Relaxed structures from a DFT study of SiMe3(NMe2) adsorbed on bare α-MoO3(010)

They can include metastable forms and reference structures, such as a clean host or a free molecule. Learned potentials proposed many of the starting structures, and made any amorphous part.

A slab (C5H15Mo18NO54Si), relaxed in r2SCAN+rVV10 with the first 27 atoms held:
94
Lattice="11.0355 0 0 0 11.7096 0 0 0 27" pbc="T T F"
O 2.753 3.767 5
O 6.432 3.767 5
O 10.111 3.767 5
O 2.753 7.671 5
O 6.432 7.671 5
O 10.111 7.671 5
O 2.753 11.574 5
O 6.432 11.574 5
O 10.111 11.574 5
Mo 2.754 3.602 6.657
Mo 6.432 3.602 6.657
Mo 10.111 3.602 6.657
Mo 2.754 7.505 6.657
Mo 6.432 7.505 6.657
Mo 10.111 7.505 6.657
Mo 2.754 11.409 6.657
Mo 6.432 11.409 6.657
Mo 10.111 11.409 6.657
O 2.754 1.868 6.876
O 6.432 1.868 6.876
O 10.111 1.868 6.876
O 2.754 5.771 6.876
O 6.432 5.771 6.876
O 10.111 5.771 6.876
O 2.754 9.674 6.876
O 6.432 9.674 6.876
O 10.111 9.674 6.876
O 0.916 3.898 7.195
O 4.593 3.899 7.199
O 8.271 3.897 7.192
O 0.918 7.802 7.201
O 4.59 7.798 7.199
O 8.27 7.801 7.187
O 0.915 11.704 7.195
O 4.593 11.706 7.194
O 8.272 11.704 7.195
O 2.752 0.004 9.019
O 6.434 0 9.031
O 10.115 0 9.029
O 2.755 3.903 9.036
O 6.434 3.906 9.028
O 10.111 3.903 9.023
O 6.434 7.807 9.024
O 10.107 7.806 8.993
O 2.751 7.803 9.053
O 0.911 2.025 9.346
O 0.912 5.922 9.349
O 8.274 5.926 9.343
O 4.59 9.831 9.323
O 8.274 9.827 9.348
O 4.595 2.017 9.356
O 8.274 2.02 9.356
O 4.592 5.927 9.379
O 0.92 9.833 9.358
Mo 0.903 8.089 9.548
Mo 0.917 0.284 9.564
Mo 4.593 0.274 9.564
Mo 8.273 0.277 9.57
Mo 0.914 4.181 9.568
Mo 4.596 4.18 9.575
Mo 8.274 4.184 9.568
Mo 4.597 8.091 9.567
Mo 8.274 8.083 9.56
O 0.935 0.129 11.229
O 4.574 0.097 11.226
O 8.278 0.115 11.231
O 0.902 4.023 11.231
O 4.607 4.001 11.233
O 8.28 4.035 11.23
O 0.799 7.911 11.209
O 8.301 7.922 11.222
O 4.639 7.974 11.234
H 2.563 6.2 12.046
H 2.758 9.776 12.55
H 0.287 9.918 12.805
H 10.511 6.442 13.01
C 2.812 6.046 13.098
H 3.843 6.369 13.249
H 2.774 4.971 13.292
C 2.773 9.368 13.571
H 3.655 8.737 13.666
N 1.569 8.628 13.848
C 0.372 9.425 13.783
H 10.52 8.815 13.938
C 10.915 6.223 14
H 10.954 5.136 14.105
Si 1.597 6.909 14.216
H 2.876 10.225 14.25
H 0.39 10.223 14.537
H 10.212 6.597 14.747
C 2.166 6.695 15.988
H 3.155 7.133 16.139
H 2.231 5.633 16.241
H 1.476 7.169 16.689

A slab (C5H15Mo18NO54Si), relaxed in r2SCAN+rVV10 with the first 27 atoms held:
94
Lattice="11.0355 0 0 0 11.7096 0 0 0 27" pbc="T T F"
O 2.753 3.767 5
O 6.432 3.767 5
O 10.111 3.767 5
O 2.753 7.671 5
O 6.432 7.671 5
O 10.111 7.671 5
O 2.753 11.574 5
O 6.432 11.574 5
O 10.111 11.574 5
Mo 2.754 3.602 6.657
Mo 6.432 3.602 6.657
Mo 10.111 3.602 6.657
Mo 2.754 7.505 6.657
Mo 6.432 7.505 6.657
Mo 10.111 7.505 6.657
Mo 2.754 11.409 6.657
Mo 6.432 11.409 6.657
Mo 10.111 11.409 6.657
O 2.754 1.868 6.876
O 6.432 1.868 6.876
O 10.111 1.868 6.876
O 2.754 5.771 6.876
O 6.432 5.771 6.876
O 10.111 5.771 6.876
O 2.754 9.674 6.876
O 6.432 9.674 6.876
O 10.111 9.674 6.876
O 0.915 3.896 7.191
O 4.593 3.898 7.195
O 8.271 3.897 7.193
O 0.915 7.804 7.199
O 4.592 7.801 7.195
O 8.271 7.801 7.192
O 0.914 11.701 7.198
O 4.593 11.705 7.195
O 8.272 11.703 7.197
O 2.755 0.003 9.021
O 6.431 0 9.03
O 2.756 3.901 9.027
O 6.431 3.903 9.032
O 10.11 3.902 9.027
O 2.755 7.81 9.023
O 6.432 7.805 9.025
O 10.107 7.809 9.009
O 10.114 11.708 9.041
O 0.912 2.026 9.343
O 0.914 5.918 9.316
O 4.593 5.928 9.347
O 8.272 5.924 9.342
O 4.592 9.828 9.347
O 4.595 2.022 9.366
O 8.272 2.021 9.352
O 0.917 9.827 9.385
O 8.272 9.825 9.361
Mo 0.91 8.077 9.544
Mo 0.918 0.284 9.571
Mo 4.592 0.279 9.569
Mo 8.27 0.279 9.573
Mo 0.915 4.181 9.563
Mo 4.593 4.186 9.571
Mo 8.272 4.183 9.569
Mo 4.593 8.087 9.562
Mo 8.27 8.08 9.565
O 0.946 0.15 11.236
O 4.574 0.103 11.23
O 8.258 0.127 11.235
O 0.919 4.05 11.228
O 4.584 4.04 11.234
O 8.278 4.034 11.231
O 0.87 7.861 11.202
O 4.596 7.931 11.229
O 8.278 7.911 11.227
H 10.367 9.74 12.148
H 2.834 9.537 12.449
H 10.538 6.487 12.893
H 2.873 7.086 12.898
C 10.169 9.862 13.214
H 9.087 9.803 13.355
H 1.777 10.56 13.437
C 2.412 9.677 13.456
H 10.479 10.87 13.495
C 10.276 6.848 13.889
H 9.186 6.91 13.939
C 2.469 7.309 13.895
N 1.675 8.51 13.868
H 3.262 9.863 14.125
H 1.879 6.455 14.223
Si 10.991 8.535 14.232
H 10.595 6.101 14.618
H 3.331 7.425 14.565
C 10.768 8.94 16.049
H 9.705 8.96 16.305
H 0.154 9.918 16.291
H 0.217 8.196 16.683

A slab (C5H15Mo18NO54Si), relaxed in r2SCAN+rVV10 with the first 27 atoms held:
94
Lattice="11.0355 0 0 0 11.7096 0 0 0 27" pbc="T T F"
O 2.753 3.767 5
O 6.432 3.767 5
O 10.111 3.767 5
O 2.753 7.671 5
O 6.432 7.671 5
O 10.111 7.671 5
O 2.753 11.574 5
O 6.432 11.574 5
O 10.111 11.574 5
Mo 2.754 3.602 6.657
Mo 6.432 3.602 6.657
Mo 10.111 3.602 6.657
Mo 2.754 7.505 6.657
Mo 6.432 7.505 6.657
Mo 10.111 7.505 6.657
Mo 2.754 11.409 6.657
Mo 6.432 11.409 6.657
Mo 10.111 11.409 6.657
O 2.754 1.868 6.876
O 6.432 1.868 6.876
O 10.111 1.868 6.876
O 2.754 5.771 6.876
O 6.432 5.771 6.876
O 10.111 5.771 6.876
O 2.754 9.674 6.876
O 6.432 9.674 6.876
O 10.111 9.674 6.876
O 0.914 3.899 7.196
O 4.593 3.896 7.195
O 8.272 3.893 7.197
O 0.915 7.801 7.195
O 4.593 7.801 7.194
O 8.272 7.802 7.192
O 0.915 11.704 7.192
O 4.594 11.704 7.197
O 8.27 11.706 7.2
O 2.751 0.001 9.033
O 6.432 0.002 9.035
O 10.112 0.001 9.021
O 2.752 3.899 9.028
O 6.432 3.903 9.024
O 10.112 3.901 9.024
O 2.751 7.807 9.03
O 6.432 7.804 9.023
O 10.115 7.809 9.022
O 0.913 2.024 9.34
O 4.591 5.922 9.341
O 8.281 5.928 9.313
O 8.273 9.822 9.344
O 4.593 2.021 9.365
O 8.273 2.018 9.388
O 0.913 5.926 9.354
O 0.915 9.834 9.361
O 4.592 9.825 9.354
Mo 0.912 0.285 9.57
Mo 4.592 0.276 9.575
Mo 8.273 0.269 9.568
Mo 0.914 4.186 9.56
Mo 4.59 4.18 9.569
Mo 8.269 4.189 9.55
Mo 0.914 8.091 9.569
Mo 4.594 8.081 9.568
Mo 8.272 8.079 9.56
O 0.891 0.145 11.234
O 4.586 0.112 11.236
O 8.289 0.076 11.228
O 0.912 4.015 11.227
O 4.591 4.037 11.233
O 8.241 4.074 11.218
O 0.905 7.922 11.229
O 4.601 7.917 11.228
O 8.271 7.908 11.221
H 6.684 2.249 12.131
H 10.137 2.386 12.367
H 10.249 4.821 12.965
H 6.919 5.437 13.012
C 6.505 2.061 13.191
H 6.814 1.038 13.409
H 9.158 1.32 13.39
H 5.426 2.118 13.355
C 9.785 2.209 13.395
N 9.068 3.354 13.894
H 10.68 2.011 13.999
C 9.869 4.549 13.961
H 5.56 4.984 14.037
C 6.651 5.036 13.991
Si 7.35 3.329 14.264
H 9.294 5.387 14.35
H 10.749 4.395 14.6
H 6.974 5.75 14.752
C 7.131 2.847 16.061
H 7.543 1.855 16.257
H 6.069 2.827 16.322
H 7.628 3.557 16.726

A slab (C5H15Mo18NO54Si), relaxed in r2SCAN+rVV10 with the first 27 atoms held:
94
Lattice="11.0355 0 0 0 11.7096 0 0 0 27" pbc="T T F"
O 2.753 3.767 5
O 6.432 3.767 5
O 10.111 3.767 5
O 2.753 7.671 5
O 6.432 7.671 5
O 10.111 7.671 5
O 2.753 11.574 5
O 6.432 11.574 5
O 10.111 11.574 5
Mo 2.754 3.602 6.657
Mo 6.432 3.602 6.657
Mo 10.111 3.602 6.657
Mo 2.754 7.505 6.657
Mo 6.432 7.505 6.657
Mo 10.111 7.505 6.657
Mo 2.754 11.409 6.657
Mo 6.432 11.409 6.657
Mo 10.111 11.409 6.657
O 2.754 1.868 6.876
O 6.432 1.868 6.876
O 10.111 1.868 6.876
O 2.754 5.771 6.876
O 6.432 5.771 6.876
O 10.111 5.771 6.876
O 2.754 9.674 6.876
O 6.432 9.674 6.876
O 10.111 9.674 6.876
O 0.916 3.897 7.197
O 4.592 3.895 7.197
O 8.272 3.897 7.194
O 0.914 7.801 7.194
O 4.594 7.801 7.192
O 8.272 7.8 7.196
O 0.917 11.706 7.198
O 4.591 11.707 7.2
O 8.27 11.704 7.188
O 2.752 0 9.039
O 6.434 0.002 9.026
O 10.109 -0.001 8.995
O 2.754 3.906 9.041
O 6.433 3.903 9.029
O 10.113 3.903 9.023
O 2.753 7.803 9.021
O 6.431 7.806 9.034
O 10.112 7.808 9.031
O 8.275 2.018 9.346
O 4.593 5.928 9.347
O 0.917 9.825 9.34
O 4.59 9.826 9.331
O 8.273 9.828 9.345
O 0.92 2.026 9.359
O 4.589 2.021 9.38
O 0.914 5.928 9.35
O 8.272 5.923 9.359
Mo 0.905 0.281 9.544
Mo 4.595 0.275 9.566
Mo 8.274 0.275 9.562
Mo 0.913 4.188 9.57
Mo 4.596 4.187 9.575
Mo 8.273 4.179 9.569
Mo 0.917 8.085 9.564
Mo 4.591 8.087 9.565
Mo 8.272 8.085 9.571
O 0.814 0.102 11.206
O 4.615 0.081 11.226
O 8.3 0.117 11.224
O 0.894 4.035 11.234
O 4.612 4.048 11.238
O 8.281 4.013 11.23
O 0.934 7.937 11.23
O 4.576 7.948 11.23
O 8.278 7.938 11.233
H 2.529 1.924 12.078
H 2.735 10.056 12.587
H 0.256 9.882 12.829
H 10.477 1.622 12.949
C 2.775 2.044 13.134
H 3.797 1.693 13.284
H 2.763 3.116 13.35
C 2.732 10.444 13.617
H 3.611 11.075 13.737
C 0.331 10.37 13.81
C 10.851 1.865 13.945
N 1.52 11.176 13.887
H 10.883 2.955 14.025
H 10.473 10.972 13.961
Si 1.529 1.191 14.226
H 2.824 9.576 14.283
H 0.35 9.569 14.561
H 10.128 1.506 14.679
C 2.038 1.437 16.013
H 3.027 1.014 16.202
H 2.079 2.502 16.254
H 1.332 0.961 16.696

A slab (C5H15Mo18NO54Si), relaxed in r2SCAN+rVV10 with the first 27 atoms held:
94
Lattice="11.0355 0 0 0 11.7096 0 0 0 27" pbc="T T F"
O 2.753 3.767 5
O 6.432 3.767 5
O 10.111 3.767 5
O 2.753 7.671 5
O 6.432 7.671 5
O 10.111 7.671 5
O 2.753 11.574 5
O 6.432 11.574 5
O 10.111 11.574 5
Mo 2.754 3.602 6.657
Mo 6.432 3.602 6.657
Mo 10.111 3.602 6.657
Mo 2.754 7.505 6.657
Mo 6.432 7.505 6.657
Mo 10.111 7.505 6.657
Mo 2.754 11.409 6.657
Mo 6.432 11.409 6.657
Mo 10.111 11.409 6.657
O 2.754 1.868 6.876
O 6.432 1.868 6.876
O 10.111 1.868 6.876
O 2.754 5.771 6.876
O 6.432 5.771 6.876
O 10.111 5.771 6.876
O 2.754 9.674 6.876
O 6.432 9.674 6.876
O 10.111 9.674 6.876
O 8.258 11.698 7.144
O 0.922 3.89 7.192
O 4.59 3.875 7.205
O 8.268 3.898 7.179
O 0.915 7.8 7.181
O 4.593 7.817 7.19
O 8.266 7.803 7.19
O 0.932 11.7 7.155
O 4.592 0.023 7.331
O 10.113 0.02 8.945
O 6.398 3.884 9.007
O 10.11 3.938 9.024
O 2.753 7.841 9.002
O 10.104 7.786 9.025
O 6.42 7.861 9.025
O 2.722 11.673 9.013
O 6.482 11.664 8.996
O 2.797 3.876 9.06
O 8.265 2.044 9.291
O 0.957 5.893 9.349
O 4.593 5.954 9.279
O 0.894 9.806 9.343
Mo 4.608 0.2 9.417
O 0.92 2.028 9.37
O 8.226 5.896 9.367
O 8.297 9.823 9.386
Mo 0.902 0.243 9.549
Mo 8.3 0.277 9.542
O 4.571 9.837 9.464
Mo 0.913 4.132 9.589
Mo 8.27 4.134 9.574
Mo 4.606 4.227 9.573
Mo 0.906 8.047 9.571
Mo 4.577 8.045 9.576
Mo 8.269 8.058 9.58
O 4.616 1.906 9.653
H 6.33 10.239 11.057
O 0.822 0.071 11.211
O 8.373 0.197 11.211
O 8.262 3.976 11.236
O 4.665 4.165 11.245
O 4.556 7.832 11.235
O 0.925 7.922 11.236
O 8.244 7.915 11.245
H 2.696 1.951 11.335
O 0.872 4.028 11.254
O 4.801 11.581 11.504
C 5.819 10.615 11.934
C 2.891 1.873 12.402
H 5.333 9.79 12.449
H 2.245 10.305 12.556
H 6.527 11.124 12.58
H 3.386 2.791 12.713
Si 3.861 0.395 12.917
H 1.918 1.83 12.896
H 5.614 2.521 13.045
C 2.864 10.622 13.397
H 6.947 1.517 13.628
H 3.461 9.767 13.712
C 5.943 1.891 13.872
N 5.009 0.797 14.105
H 2.183 10.877 14.213
H 6.028 2.521 14.764
H 6.396 11.177 15.002
C 5.419 11.644 15.194
H 4.689 10.854 15.361
H 5.509 0.512 16.12

A slab (C5H15Mo18NO54Si), relaxed in r2SCAN+rVV10 with the first 27 atoms held:
94
Lattice="11.0355 0 0 0 11.7096 0 0 0 27" pbc="T T F"
O 2.753 3.767 5
O 6.432 3.767 5
O 10.111 3.767 5
O 2.753 7.671 5
O 6.432 7.671 5
O 10.111 7.671 5
O 2.753 11.574 5
O 6.432 11.574 5
O 10.111 11.574 5
Mo 2.754 3.602 6.657
Mo 6.432 3.602 6.657
Mo 10.111 3.602 6.657
Mo 2.754 7.505 6.657
Mo 6.432 7.505 6.657
Mo 10.111 7.505 6.657
Mo 2.754 11.409 6.657
Mo 6.432 11.409 6.657
Mo 10.111 11.409 6.657
O 2.754 1.868 6.876
O 6.432 1.868 6.876
O 10.111 1.868 6.876
O 2.754 5.771 6.876
O 6.432 5.771 6.876
O 10.111 5.771 6.876
O 2.754 9.674 6.876
O 6.432 9.674 6.876
O 10.111 9.674 6.876
O 4.582 11.697 7.147
O 0.912 3.873 7.204
O 4.588 3.896 7.182
O 8.278 3.888 7.191
O 0.915 7.821 7.192
O 4.587 7.802 7.188
O 8.272 7.799 7.178
O 8.288 11.7 7.157
O 0.915 0.018 7.33
O 6.438 0.025 8.973
O 2.717 3.883 9.011
O 6.43 3.933 9.025
O 6.425 7.79 9.021
O 2.739 7.875 9.021
O 10.11 7.853 8.999
O 2.798 11.662 8.981
O 10.09 11.677 8.998
O 10.151 3.874 9.052
O 4.583 2.033 9.313
O 8.312 5.891 9.346
O 0.913 5.957 9.253
O 8.253 9.809 9.338
Mo 0.935 0.184 9.415
O 8.282 2.019 9.387
O 4.548 5.895 9.363
O 4.619 9.823 9.384
O 0.887 9.849 9.523
Mo 8.27 0.232 9.562
Mo 4.616 0.259 9.554
Mo 4.589 4.129 9.575
Mo 8.266 4.13 9.589
Mo 0.921 4.232 9.563
Mo 0.897 8.037 9.577
Mo 8.262 8.046 9.568
Mo 4.588 8.053 9.578
O 0.937 1.895 9.658
H 2.626 10.202 11.135
O 8.235 0.048 11.224
O 4.637 0.167 11.225
O 4.581 3.984 11.238
O 0.96 4.19 11.236
O 0.884 7.783 11.229
O 4.56 7.913 11.243
O 8.281 7.923 11.233
O 8.226 4.034 11.254
H 10.198 2.135 11.359
O 1.195 11.668 11.507
C 2.029 10.555 11.968
H 1.389 9.763 12.342
C 10.31 1.966 12.428
H 2.504 2.612 12.391
H 2.699 10.916 12.745
H 9.392 1.506 12.79
Si 0.76 0.984 12.896
H 10.4 2.95 12.893
C 2.293 1.955 13.236
H 9.606 11.036 13.265
H 3.179 1.34 13.397
H 10.567 9.696 13.902
H 2.155 2.595 14.111
C 10.269 10.739 14.078
N 0.395 11.613 14.159
H 1.706 10.192 15.025
H 9.697 10.768 15.011
H 2.17 0.181 15.248
C 1.323 11.208 15.196
H 0.826 11.212 16.172

A slab (C5H15Mo18NO54Si), relaxed in r2SCAN+rVV10 with the first 27 atoms held:
94
Lattice="11.0355 0 0 0 11.7096 0 0 0 27" pbc="T T F"
O 2.753 3.767 5
O 6.432 3.767 5
O 10.111 3.767 5
O 2.753 7.671 5
O 6.432 7.671 5
O 10.111 7.671 5
O 2.753 11.574 5
O 6.432 11.574 5
O 10.111 11.574 5
Mo 2.754 3.602 6.657
Mo 6.432 3.602 6.657
Mo 10.111 3.602 6.657
Mo 2.754 7.505 6.657
Mo 6.432 7.505 6.657
Mo 10.111 7.505 6.657
Mo 2.754 11.409 6.657
Mo 6.432 11.409 6.657
Mo 10.111 11.409 6.657
O 2.754 1.868 6.876
O 6.432 1.868 6.876
O 10.111 1.868 6.876
O 2.754 5.771 6.876
O 6.432 5.771 6.876
O 10.111 5.771 6.876
O 2.754 9.674 6.876
O 6.432 9.674 6.876
O 10.111 9.674 6.876
O 0.916 3.897 7.196
O 4.593 3.897 7.199
O 8.271 3.896 7.193
O 0.917 7.801 7.2
O 4.591 7.797 7.199
O 8.27 7.799 7.19
O 0.915 11.705 7.196
O 4.593 11.705 7.195
O 8.272 11.703 7.196
O 2.752 0.006 9.016
O 6.433 0.002 9.032
O 10.115 0.003 9.025
O 2.753 3.905 9.034
O 6.433 3.909 9.031
O 10.112 3.905 9.023
O 2.751 7.807 9.038
O 6.433 7.81 9.032
O 10.109 7.809 8.993
O 8.275 5.923 9.35
O 0.919 9.828 9.346
O 4.589 9.825 9.332
O 0.912 2.021 9.361
O 4.595 2.014 9.365
O 8.273 2.016 9.363
O 0.914 5.92 9.351
O 4.589 5.924 9.378
O 8.275 9.821 9.351
Mo 0.905 8.082 9.538
Mo 0.917 0.275 9.562
Mo 4.592 0.266 9.567
Mo 8.273 0.268 9.572
Mo 0.913 4.175 9.569
Mo 4.595 4.173 9.577
Mo 8.274 4.175 9.572
Mo 4.595 8.081 9.569
Mo 8.274 8.073 9.565
O 0.932 0.103 11.228
O 4.569 0.09 11.229
O 8.283 0.106 11.234
O 0.902 4.025 11.235
O 4.598 4.006 11.239
O 8.283 4.031 11.235
O 0.826 7.916 11.205
O 8.31 7.92 11.229
O 4.609 7.962 11.238
H 2.561 6.215 12.069
H 2.654 9.744 12.566
H 10.428 6.456 12.848
H 0.2 9.923 12.798
C 2.741 6.045 13.131
H 2.697 4.966 13.302
H 3.757 6.372 13.356
C 2.659 9.343 13.589
H 3.534 8.707 13.699
C 10.779 6.199 13.848
C 0.25 9.413 13.768
H 10.814 5.108 13.909
N 1.445 8.613 13.85
H 10.395 8.802 13.888
Si 1.446 6.867 14.181
H 2.747 10.203 14.264
H 0.259 10.197 14.537
H 10.038 6.543 14.573
C 1.893 6.666 15.988
H 1.93 5.604 16.245
H 2.874 7.096 16.204
H 1.16 7.147 16.639

A slab (C5H15Mo18NO54Si), relaxed in r2SCAN+rVV10 with the first 27 atoms held:
94
Lattice="11.0355 0 0 0 11.7096 0 0 0 27" pbc="T T F"
O 2.753 3.767 5
O 6.432 3.767 5
O 10.111 3.767 5
O 2.753 7.671 5
O 6.432 7.671 5
O 10.111 7.671 5
O 2.753 11.574 5
O 6.432 11.574 5
O 10.111 11.574 5
Mo 2.754 3.602 6.657
Mo 6.432 3.602 6.657
Mo 10.111 3.602 6.657
Mo 2.754 7.505 6.657
Mo 6.432 7.505 6.657
Mo 10.111 7.505 6.657
Mo 2.754 11.409 6.657
Mo 6.432 11.409 6.657
Mo 10.111 11.409 6.657
O 2.754 1.868 6.876
O 6.432 1.868 6.876
O 10.111 1.868 6.876
O 2.754 5.771 6.876
O 6.432 5.771 6.876
O 10.111 5.771 6.876
O 2.754 9.674 6.876
O 6.432 9.674 6.876
O 10.111 9.674 6.876
O 0.915 3.898 7.196
O 4.593 3.895 7.195
O 8.271 3.893 7.199
O 0.915 7.801 7.195
O 4.593 7.8 7.194
O 8.272 7.801 7.193
O 0.915 11.703 7.193
O 4.593 11.704 7.198
O 8.271 11.705 7.199
O 2.75 0.006 9.035
O 6.433 0.006 9.033
O 10.112 0.004 9.018
O 2.752 3.903 9.029
O 6.434 3.907 9.022
O 10.113 3.905 9.016
O 2.751 7.81 9.029
O 6.433 7.809 9.022
O 10.115 7.812 9.02
O 0.912 2.022 9.343
O 4.591 5.918 9.347
O 8.28 5.925 9.318
O 4.594 2.019 9.367
O 8.274 2.015 9.383
O 0.913 5.922 9.355
O 0.915 9.832 9.368
O 4.591 9.823 9.361
O 8.274 9.821 9.351
Mo 8.271 4.182 9.543
Mo 0.912 0.279 9.572
Mo 4.592 0.268 9.577
Mo 8.273 0.263 9.568
Mo 0.915 4.178 9.559
Mo 4.592 4.171 9.571
Mo 0.914 8.085 9.569
Mo 4.593 8.074 9.57
Mo 8.272 8.074 9.561
O 0.886 0.146 11.238
O 4.591 0.113 11.24
O 8.29 0.082 11.231
O 0.901 4.013 11.228
O 4.599 4.032 11.238
O 8.258 4.059 11.215
O 0.903 7.914 11.231
O 4.602 7.911 11.231
O 8.272 7.901 11.223
H 6.701 2.245 12.122
H 10.161 2.412 12.304
H 10.248 4.864 12.928
H 6.985 5.458 12.971
C 6.534 2.07 13.185
H 9.18 1.336 13.315
C 9.817 2.217 13.329
H 6.846 1.05 13.413
H 5.456 2.13 13.358
N 9.116 3.363 13.848
H 10.715 2.011 13.923
C 9.917 4.556 13.929
C 6.704 5.063 13.948
H 5.612 5.016 13.979
Si 7.38 3.352 14.231
H 9.359 5.375 14.378
H 10.825 4.37 14.516
H 7.022 5.775 14.712
C 7.233 2.893 16.04
H 7.645 1.9 16.232
H 6.181 2.883 16.337
H 7.756 3.608 16.678

A slab (C5H15Mo18NO54Si), relaxed in r2SCAN+rVV10 with the first 27 atoms held:
94
Lattice="11.0355 0 0 0 11.7096 0 0 0 27" pbc="T T F"
O 2.753 3.767 5
O 6.432 3.767 5
O 10.111 3.767 5
O 2.753 7.671 5
O 6.432 7.671 5
O 10.111 7.671 5
O 2.753 11.574 5
O 6.432 11.574 5
O 10.111 11.574 5
Mo 2.754 3.602 6.657
Mo 6.432 3.602 6.657
Mo 10.111 3.602 6.657
Mo 2.754 7.505 6.657
Mo 6.432 7.505 6.657
Mo 10.111 7.505 6.657
Mo 2.754 11.409 6.657
Mo 6.432 11.409 6.657
Mo 10.111 11.409 6.657
O 2.754 1.868 6.876
O 6.432 1.868 6.876
O 10.111 1.868 6.876
O 2.754 5.771 6.876
O 6.432 5.771 6.876
O 10.111 5.771 6.876
O 2.754 9.674 6.876
O 6.432 9.674 6.876
O 10.111 9.674 6.876
O 4.581 11.705 7.137
O 0.913 3.87 7.219
O 4.589 3.898 7.182
O 8.278 3.89 7.192
O 0.915 7.804 7.2
O 4.588 7.808 7.182
O 8.272 7.804 7.172
O 8.288 11.707 7.15
O 0.913 0.005 7.324
O 6.434 0.018 8.946
O 2.748 3.884 9.011
O 6.431 3.926 9.02
O 6.427 7.768 9.007
O 2.774 7.878 9.022
O 10.079 7.861 8.998
O 2.857 11.664 9.012
O 10.031 11.685 9.042
O 10.122 3.871 9.055
O 4.612 2.045 9.317
O 0.912 5.925 9.302
O 4.568 5.919 9.345
O 8.296 5.914 9.33
O 8.198 9.83 9.331
Mo 0.94 0.1 9.409
O 8.245 2.029 9.4
O 4.67 9.841 9.385
O 0.897 9.849 9.463
Mo 4.631 0.301 9.564
Mo 8.255 0.27 9.575
O 0.938 1.853 9.555
Mo 0.923 4.164 9.563
Mo 4.591 4.178 9.563
Mo 8.27 4.177 9.579
Mo 0.899 7.954 9.588
Mo 4.593 8.092 9.567
Mo 8.261 8.089 9.555
H 2.625 10.158 11.133
O 8.189 0.055 11.235
O 4.666 0.184 11.235
O 4.573 4.02 11.227
O 0.97 4.094 11.231
O 8.247 4.068 11.245
O 0.877 7.793 11.245
O 4.557 7.92 11.231
O 8.291 7.937 11.219
H 10.226 2.1 11.34
O 1.205 11.632 11.514
C 2.06 10.535 11.977
H 2.56 2.54 12.327
C 10.324 1.925 12.409
H 1.434 9.753 12.395
H 2.758 10.916 12.719
H 9.411 1.446 12.756
Si 0.783 0.96 12.886
H 10.39 2.907 12.883
C 2.315 1.943 13.207
H 9.653 10.994 13.285
H 3.189 1.332 13.436
H 2.159 2.642 14.032
H 10.624 9.682 13.962
C 10.314 10.726 14.109
N 0.43 11.614 14.173
H 9.736 10.773 15.038
H 1.768 10.23 15.061
C 1.362 11.24 15.219
H 2.194 0.231 15.268
H 0.859 11.244 16.192
